Relaxed surfaces of GaTi3N2 (P63/mmc)

Miller indices refer to the conventional cell with roughly a = 3.0 Å, c = 18.1 Å. A slab's termination, or an adsorbate's site, needn't be the most stable one. Unless it was free, the lattice is the bulk crystal's, which may come from another functional.

A (0001) slab (2 Ga, 4 N and 6 Ti atoms), relaxed in r2SCAN with the first 7 atoms held:
12
Lattice="2.9977 0 0 -1.4989 2.5961 0 0 0 30.6574" pbc="T T F"
N 0 1.731 10.635
Ti 0 0 11.879
N 1.499 0.865 13.124
Ti 0 1.731 14.249
Ga 0 0 16.409
Ti 0 1.731 18.569
N 1.499 0.865 19.694
Ga 0 0 7.337
Ti 1.499 0.865 9.474
Ti 0 0 20.933
N 0 1.731 22.201
Ti 1.499 0.865 23.267

A (0001) slab with H added as an adsorbate (6 Ga, 1 H, 12 N and 18 Ti atoms), relaxed in r2SCAN with the first 27 atoms held:
37
Lattice="0 5.1922 0 -4.4966 2.5961 0 0 0 30.6574" pbc="T T F"
Ga 0 0 6.087
Ga -1.499 2.596 6.087
Ga -2.998 5.192 6.087
Ti -1.499 0.865 8.224
Ti -2.998 3.461 8.224
Ti 0 3.461 8.224
N -2.998 1.731 9.385
N 0 1.731 9.385
N -1.499 4.327 9.385
Ti 0 0 10.629
Ti -1.499 2.596 10.629
Ti -2.998 5.192 10.629
N -1.499 0.865 11.874
N -2.998 3.461 11.874
N 0 3.461 11.874
Ti -2.998 1.731 12.999
Ti 0 1.731 12.999
Ti -1.499 4.327 12.999
Ga 0 0 15.159
Ga -1.499 2.596 15.159
Ga -2.998 5.192 15.159
Ti -2.998 1.731 17.319
Ti 0 1.731 17.319
Ti -1.499 4.327 17.319
N -1.499 0.865 18.444
N -2.998 3.461 18.444
N 0 3.461 18.444
Ti 0 0 19.672
Ti -1.499 2.596 19.694
Ti -2.998 5.192 19.694
N -3.005 1.735 20.941
N 0 1.722 20.941
N -1.492 4.331 20.941
Ti -1.487 0.859 22.023
Ti -3.01 3.455 22.023
Ti 0 3.475 22.023
H -0.001 0.001 23.017

A (0001) slab with H added as an adsorbate (6 Ga, 1 H, 12 N and 18 Ti atoms), relaxed in r2SCAN with the first 27 atoms held:
37
Lattice="0 5.1922 0 -4.4966 2.5961 0 0 0 30.6574" pbc="T T F"
Ga 0 0 6.087
Ga -1.499 2.596 6.087
Ga -2.998 5.192 6.087
Ti -1.499 0.865 8.224
Ti -2.998 3.461 8.224
Ti 0 3.461 8.224
N -2.998 1.731 9.385
N 0 1.731 9.385
N -1.499 4.327 9.385
Ti 0 0 10.629
Ti -1.499 2.596 10.629
Ti -2.998 5.192 10.629
N -1.499 0.865 11.874
N -2.998 3.461 11.874
N 0 3.461 11.874
Ti -2.998 1.731 12.999
Ti 0 1.731 12.999
Ti -1.499 4.327 12.999
Ga 0 0 15.159
Ga -1.499 2.596 15.159
Ga -2.998 5.192 15.159
Ti -2.998 1.731 17.319
Ti 0 1.731 17.319
Ti -1.499 4.327 17.319
N -1.499 0.865 18.444
N -2.998 3.461 18.444
N 0 3.461 18.444
Ti -0.012 0.007 19.686
Ti -1.487 2.603 19.686
Ti -2.998 5.178 19.686
N -2.998 1.731 20.861
N 0 1.731 20.978
N -1.499 4.327 20.978
Ti -1.548 0.894 22.044
Ti -2.998 3.404 22.044
Ti -4.447 6.086 22.044
H -2.998 1.731 23.184

A (0001) slab (6 Ga, 12 N and 18 Ti atoms), relaxed in HSE06+D4 with the first 27 atoms held:
36
Lattice="0 5.1922 0 -4.4966 2.5961 0 0 0 30.6574" pbc="T T F"
Ga 0 0 6.087
Ga -1.499 2.596 6.087
Ga -2.998 5.192 6.087
Ti -1.499 0.865 8.224
Ti -2.998 3.461 8.224
Ti 0 3.461 8.224
N -2.998 1.731 9.385
N 0 1.731 9.385
N -1.499 4.327 9.385
Ti 0 0 10.629
Ti -1.499 2.596 10.629
Ti -2.998 5.192 10.629
N -1.499 0.865 11.874
N -2.998 3.461 11.874
N 0 3.461 11.874
Ti -2.998 1.731 12.999
Ti 0 1.731 12.999
Ti -1.499 4.327 12.999
Ga 0 0 15.159
Ga -1.499 2.596 15.159
Ga -2.998 5.192 15.159
Ti -2.998 1.731 17.319
Ti 0 1.731 17.319
Ti -1.499 4.327 17.319
N -1.499 0.865 18.444
N -2.998 3.461 18.444
N 0 3.461 18.444
Ti 0 0 19.623
Ti -1.499 2.596 19.623
Ti -2.998 5.192 19.623
N -2.998 1.731 20.895
N 0 1.731 20.895
N -1.499 4.327 20.895
Ti -1.499 0.865 21.915
Ti -2.998 3.461 21.915
Ti 0 3.461 21.915

A (0001) slab with H added as an adsorbate (6 Ga, 1 H, 12 N and 18 Ti atoms), relaxed in HSE06+D4 with the first 27 atoms held:
37
Lattice="0 5.1922 0 -4.4966 2.5961 0 0 0 30.6574" pbc="T T F"
Ga 0 0 6.087
Ga -1.499 2.596 6.087
Ga -2.998 5.192 6.087
Ti -1.499 0.865 8.224
Ti -2.998 3.461 8.224
Ti 0 3.461 8.224
N -2.998 1.731 9.385
N 0 1.731 9.385
N -1.499 4.327 9.385
Ti 0 0 10.629
Ti -1.499 2.596 10.629
Ti -2.998 5.192 10.629
N -1.499 0.865 11.874
N -2.998 3.461 11.874
N 0 3.461 11.874
Ti -2.998 1.731 12.999
Ti 0 1.731 12.999
Ti -1.499 4.327 12.999
Ga 0 0 15.159
Ga -1.499 2.596 15.159
Ga -2.998 5.192 15.159
Ti -2.998 1.731 17.319
Ti 0 1.731 17.319
Ti -1.499 4.327 17.319
N -1.499 0.865 18.444
N -2.998 3.461 18.444
N 0 3.461 18.444
Ti 0 0 19.633
Ti -1.499 2.596 19.644
Ti -2.998 5.192 19.644
N -3.008 1.737 20.877
N 0 1.718 20.878
N -1.488 4.333 20.878
Ti -1.498 0.865 21.922
Ti -2.999 3.46 21.922
Ti 0 3.463 21.922
H -0.001 0.001 22.913
